Relaxed surfaces of Rh2SnAs (P21/c)

Miller indices refer to the conventional cell with roughly a = 7.4 Å, b = 6.4 Å, c = 5.7 Å, beta = 90.2°. A slab's termination, or an adsorbate's site, needn't be the most stable one. Unless it was free, the lattice is the bulk crystal's, which may come from another functional.

A (010) slab (8 As, 16 Rh and 8 Sn atoms), relaxed in r2SCAN+rVV10:
32
Lattice="5.6674 0 0 0.0221 7.387 0 0 0 26.2679" pbc="T T F"
As 1.758 6.492 7.104
Sn 1.713 2.798 7.531
Rh 0.137 4.975 8.192
Rh 0.157 0.595 8.281
Rh 2.911 4.976 8.59
Rh 2.895 0.609 8.656
Sn 4.474 2.794 9.046
As 4.559 6.439 9.574
As 1.248 0.867 10.385
Sn 1.198 4.556 10.568
Rh 2.847 2.543 11.227
Rh 2.84 6.572 11.349
Rh 5.637 2.433 11.657
Rh 5.665 6.671 11.83
Sn 4.118 4.525 12.557
As 3.944 0.934 12.689
As 1.746 6.453 13.579
Sn 1.571 2.862 13.711
Rh 0.024 0.716 14.438
Rh 0.052 4.954 14.611
Rh 2.849 0.815 14.919
Rh 2.842 4.844 15.041
Sn 4.491 2.831 15.7
As 4.442 6.52 15.883
As 1.131 0.948 16.694
Sn 1.216 4.593 17.222
Rh 2.795 6.778 17.611
Rh 2.779 2.411 17.678
Rh 5.533 6.792 17.987
Rh 5.553 2.412 18.076
Sn 3.976 4.589 18.737
As 3.931 0.895 19.164

A (011) slab (12 As, 24 Rh and 12 Sn atoms), relaxed in r2SCAN+rVV10:
48
Lattice="7.3871 0 0 -0.0169 8.5305 0 0 0 26.16" pbc="T T F"
Sn 2.89 1.677 7.293
As 6.555 1.388 7.351
As 6.555 5.215 7.72
Rh 5.066 3.27 7.886
Sn 2.823 4.977 7.874
Rh 0.644 3.242 8.034
Rh 6.639 7.608 8.14
Rh 2.466 7.615 8.154
Rh 4.94 5.582 9.643
Sn 4.527 8.199 9.61
Rh 0.68 5.594 9.696
Rh 2.382 1.402 9.849
Rh 6.656 1.401 9.819
As 0.865 8.021 9.823
Sn 4.536 2.982 10.421
As 0.877 3.229 10.413
Sn 2.823 5.511 11.359
As 6.44 5.287 11.52
As 6.466 0.416 12.085
Rh 2.486 2.909 12.229
Rh 0.721 7.094 12.183
Rh 4.881 7.092 12.172
Sn 2.841 0.286 12.284
Rh 6.618 2.886 12.252
Rh 0.753 0.879 13.908
Rh 4.884 0.856 13.931
Sn 4.529 3.479 13.876
Rh 2.472 5.204 13.988
Rh 6.632 5.202 13.977
As 0.904 3.35 14.074
As 0.913 7.009 14.64
Sn 4.53 6.785 14.801
As 6.494 0.536 15.747
Sn 2.834 0.783 15.739
Rh 0.714 2.364 16.341
Rh 4.988 2.363 16.311
As 6.488 4.275 16.337
Sn 2.826 4.097 16.55
Rh 2.413 6.714 16.517
Rh 6.673 6.701 16.464
Rh 0.714 4.688 18.02
Rh 4.887 4.681 18.006
Rh 6.726 0.523 18.125
Rh 2.304 0.496 18.274
Sn 4.53 7.319 18.286
As 0.798 7.081 18.44
As 0.815 2.377 18.809
Sn 4.48 2.089 18.867

A (210) slab (16 As, 32 Rh and 16 Sn atoms), relaxed in r2SCAN+rVV10:
64
Lattice="5.6674 0 0 0.0221 14.7367 0 0 0 26.2638" pbc="T T F"
Sn 4.551 0.769 7.276
Sn 3.991 4.432 7.392
As 4.602 8.368 7.39
As 3.95 12.009 7.41
Rh 0.028 6.318 8.097
Rh 2.919 6.785 8.226
Rh 2.843 9.851 8.212
Rh 5.584 10.418 8.404
Rh 5.684 13.329 8.51
Rh 2.793 2.313 8.584
Rh 2.918 13.9 8.742
Rh 5.582 2.82 8.804
As 1.094 0.728 9.23
As 1.75 11.783 9.201
Sn 1.671 4.67 9.322
Sn 1.17 8.285 9.491
Sn 4.441 6.367 10.359
Sn 4.045 9.965 10.513
As 4.538 13.906 10.543
As 3.955 2.836 10.562
Rh 0.054 11.888 11.172
Rh 2.784 0.762 11.252
Rh 2.864 12.282 11.362
Rh 5.632 1.202 11.473
Rh 0.037 4.243 11.569
Rh 2.788 7.897 11.721
Rh 2.873 4.723 11.828
Rh 5.628 8.312 11.934
As 1.701 2.626 12.494
As 1.123 6.285 12.556
Sn 1.64 10.238 12.616
Sn 1.225 13.846 12.726
Sn 4.465 11.925 13.538
Sn 4.027 0.796 13.648
As 4.545 4.749 13.708
As 3.967 8.407 13.77
Rh 0.04 2.722 14.33
Rh 2.795 6.311 14.435
Rh 2.879 3.137 14.542
Rh 5.63 6.791 14.695
Rh 0.036 9.832 14.79
Rh 2.825 13.488 14.902
Rh 2.883 10.272 15.012
Rh 5.635 13.882 15.092
As 1.713 8.198 15.702
As 1.151 11.864 15.721
Sn 1.623 1.068 15.751
Sn 1.226 4.666 15.905
Sn 4.497 2.749 16.772
Sn 3.996 6.364 16.942
As 4.574 10.306 17.034
As 3.94 13.988 17.062
Rh 0.085 8.214 17.46
Rh 2.771 11.87 17.521
Rh 2.874 8.721 17.68
Rh 5.673 12.441 17.754
Rh 0.083 0.615 17.86
Rh 2.749 4.248 18.038
Rh 2.825 1.182 18.052
Rh 5.64 4.716 18.167
As 1.065 2.665 18.873
Sn 1.677 6.602 18.872
As 1.74 13.761 18.854
Sn 1.117 10.265 18.988

A (111) slab (12 As, 24 Rh and 12 Sn atoms), relaxed in r2SCAN+rVV10:
48
Lattice="8.5305 0 0 3.78 8.5236 0 0 0 25.7267" pbc="T T F"
Rh 9.138 8.296 7.467
As 7.191 1.301 7.608
As 3.352 0.887 7.896
Rh 0.96 0.851 8.27
Sn 4.132 6.813 8.39
Rh 6.737 7.104 8.77
Rh 5.288 2.196 8.867
Sn 6.852 4.394 9.072
Sn 9.359 6.293 9.095
Rh 7.122 0.019 9.707
Sn 3.498 3.994 9.738
Rh 9.439 3.71 9.773
Rh 2.921 1.305 10.333
As 9.016 1.413 10.53
Rh 5.183 5.798 10.83
As 5.304 1.085 11.025
As 7.02 7.471 11.068
Rh 7.097 2.775 11.208
As 3.352 7.204 11.523
Rh 9.413 7.245 11.769
Sn 8.844 4.612 12.152
Rh 2.924 4.899 12.335
Rh 1.439 0.034 12.462
Sn 3.028 2.245 12.848
Sn 5.517 4.165 12.879
Rh 7.106 6.377 13.264
Rh 5.622 1.511 13.392
Sn 8.232 1.798 13.575
Rh 11.442 7.688 13.958
As 8.973 7.73 14.204
Rh 9.979 3.635 14.519
As 3.241 5.326 14.702
As 5.305 7.463 14.659
Rh 3.362 0.612 14.897
As 8.06 4.997 15.196
Rh 5.624 5.105 15.394
Sn 5.047 2.416 15.989
Rh 7.636 2.7 15.954
Rh 9.954 6.391 16.019
Sn 7.717 0.118 16.631
Sn 1.693 2.016 16.654
Rh 3.257 4.214 16.86
Rh 5.588 7.83 16.956
Sn 8.193 8.121 17.337
Rh 7.585 5.56 17.457
As 5.194 5.524 17.831
As 9.885 5.11 18.119
Rh 3.187 6.637 18.26
